Relaxed crystal structures

BaCaTi2O6 (P4/mmm), relaxed in HSE06:
{"group": "P4/mmm", "cell": {"a": 5.537, "c": 3.902}, "sites": [["Ba", "1a", 0, 0, 0], ["Ca", "1c", 0.5, 0.5, 0], ["Ti", "2e", 0, 0.5, 0.5], ["O", "2f", 0, 0.5, 0], ["O", "4k", 0.2559, 0.2559, 0.5]]}
